Relaxed crystal structures

LuCoO3 (Pnma), relaxed in r2SCAN+U:
{"group": "Pbnm", "cell": {"a": 5.059, "b": 5.397, "c": 7.287}, "sites": [["Lu", "4c", 0.9784, 0.0752, 0.25], ["Co", "4b", 0.5, 0, 0], ["O", "4c", 0.1086, 0.4665, 0.25], ["O", "8d", 0.6899, 0.3034, 0.0538]]}

BiCoO3 (Pnma), no spin, relaxed in r2SCAN+U:
{"group": "Pbnm", "cell": {"a": 5.317, "b": 5.429, "c": 7.565}, "sites": [["Bi", "4c", 0.9928, 0.0494, 0.25], ["Co", "4b", 0.5, 0, 0], ["O", "4c", 0.0778, 0.4797, 0.25], ["O", "8d", 0.706, 0.2917, 0.0384]]}

CoUO4 (Imma), relaxed in r2SCAN+U:
{"group": "Imma", "cell": {"a": 6.507, "b": 6.968, "c": 6.513}, "sites": [["U", "4e", 0, 0.25, 0.0321], ["Co", "4b", 0, 0, 0.5], ["O", "8h", 0, -0.0232, 0.1946], ["O", "8i", 0.3, 0.25, 0.0302]]}

CoUO3 (Pnma), relaxed in r2SCAN+U:
{"group": "Pbnm", "cell": {"a": 5.332, "b": 5.816, "c": 7.689}, "sites": [["U", "4c", 0.973, 0.0859, 0.25], ["Co", "4b", 0.5, 0, 0], ["O", "4c", 0.1362, 0.4442, 0.25], ["O", "8d", 0.6802, 0.3095, 0.0677]]}

CoU2O6 (Immm), relaxed in r2SCAN+U:
{"group": "Immm", "cell": {"a": 4.003, "b": 10.478, "c": 5.228}, "sites": [["Co", "2a", 0, 0, 0], ["U", "4g", 0, 0.3327, 0], ["O", "4j", 0.5, 0, 0.2565], ["O", "8l", 0, 0.1695, 0.2526]]}

CoU2O6 (C2/c), relaxed in r2SCAN+U:
{"group": "C2/c", "cell": {"a": 11.542, "b": 5.363, "c": 8.091, "beta": 113.4}, "sites": [["Co", "4e", 0, 0.0459, 0.25], ["U", "8f", 0.1711, 0.4995, 0.5634], ["O", "8f", 0.016, 0.271, 0.4605], ["O", "8f", 0.1504, 0.1817, 0.8596], ["O", "8f", 0.2037, 0.327, 0.3343]]}

Co2U5O12 (P-1), relaxed in r2SCAN+U:
{"group": "P-1", "cell": {"a": 5.853, "b": 6.935, "c": 7.351, "alpha": 75.02, "beta": 89.94, "gamma": 65.29}, "sites": [["Co", "2i", 0.2302, 0.9954, 0.5014], ["U", "1a", 0, 0, 0], ["U", "2i", 0.315, 0.367, 0.6588], ["U", "2i", 0.3181, 0.3627, 0.1551], ["O", "2i", 0.0094, 0.9851, 0.2884], ["O", "2i", 0.0885, 0.3491, 0.4021], ["O", "2i", 0.1023, 0.3106, 0.9309], ["O", "2i", 0.4138, 0.69, 0.0681], ["O", "2i", 0.4403, 0.6503, 0.5987], ["O", "2i", 0.4925, 0.0111, 0.6956]]}

Lu2CoHfO6 (P21/c), relaxed in r2SCAN+U:
{"group": "P2_1/n", "cell": {"a": 5.315, "b": 5.602, "c": 8.004, "beta": 92.15}, "sites": [["Lu", "4e", 0.9709, 0.0658, 0.258], ["Co", "2b", 0.5, 0, 0], ["Hf", "2c", 0.5, 0, 0.5], ["O", "4e", 0.1456, 0.4306, 0.2405], ["O", "4e", 0.6904, 0.3062, 0.0645], ["O", "4e", 0.6908, 0.2989, 0.4158]]}

Bi2CoHfO6 (P21/c), relaxed in r2SCAN+U:
{"group": "P2_1/n", "cell": {"a": 5.54, "b": 5.885, "c": 7.974, "beta": 90.55}, "sites": [["Bi", "4e", 0.9891, 0.0433, 0.2491], ["Co", "2b", 0.5, 0, 0], ["Hf", "2c", 0.5, 0, 0.5], ["O", "4e", 0.1173, 0.463, 0.249], ["O", "4e", 0.6863, 0.3154, 0.0527], ["O", "4e", 0.6756, 0.304, 0.4442]]}

Bi2CoHfO6 (Pc), relaxed in r2SCAN+U:
{"group": "Pn", "cell": {"a": 5.555, "b": 5.852, "c": 8.2, "beta": 90.35}, "sites": [["Bi", "2a", 0.989, 0.8045, 0.294], ["Bi", "2a", -0.0213, 0.6861, 0.8001], ["Co", "2a", 0.4839, 0.7505, 0.0156], ["Hf", "2a", 0.4858, 0.7555, 0.5185], ["O", "2a", 0.0793, 0.222, 0.2578], ["O", "2a", 0.8828, 0.2949, 0.7617], ["O", "2a", 0.6659, 0.0738, 0.0245], ["O", "2a", 0.2842, 0.449, 0.9495], ["O", "2a", 0.6803, 0.0396, 0.4541], ["O", "2a", 0.3172, 0.4295, 0.5315]]}

YbCoO3 (Pnma), relaxed in r2SCAN+U:
{"group": "Pbnm", "cell": {"a": 5.114, "b": 5.405, "c": 7.307}, "sites": [["Yb", "4c", 0.9791, 0.0711, 0.25], ["Co", "4b", 0.5, 0, 0], ["O", "4c", 0.1069, 0.4666, 0.25], ["O", "8d", 0.6932, 0.301, 0.054]]}

LuCoO3 (Cmcm), relaxed in r2SCAN+U:
{"group": "Cmcm", "cell": {"a": 3, "b": 9.245, "c": 7.031}, "sites": [["Lu", "4c", 0, 0.2517, 0.25], ["Co", "4a", 0, 0, 0], ["O", "4c", 0, 0.9228, 0.25], ["O", "8f", 0.5, 0.1328, 0.0505]]}

Bi2CoHfO6 (P21/c), relaxed in r2SCAN:
{"group": "P2_1/n", "cell": {"a": 5.525, "b": 5.87, "c": 7.972, "beta": 90.69}, "sites": [["Bi", "4e", 0.9888, 0.045, 0.249], ["Co", "2b", 0.5, 0, 0], ["Hf", "2c", 0.5, 0, 0.5], ["O", "4e", 0.1161, 0.464, 0.2496], ["O", "4e", 0.6854, 0.3143, 0.052], ["O", "4e", 0.676, 0.3045, 0.4453]]}

LuCoO3 (Pnma), relaxed in PBEsol:
{"group": "Pbnm", "cell": {"a": 4.997, "b": 5.42, "c": 7.225}, "sites": [["Lu", "4c", 0.9743, 0.081, 0.25], ["Co", "4b", 0.5, 0, 0], ["O", "4c", 0.1115, 0.4663, 0.25], ["O", "8d", 0.6859, 0.3047, 0.0538]]}
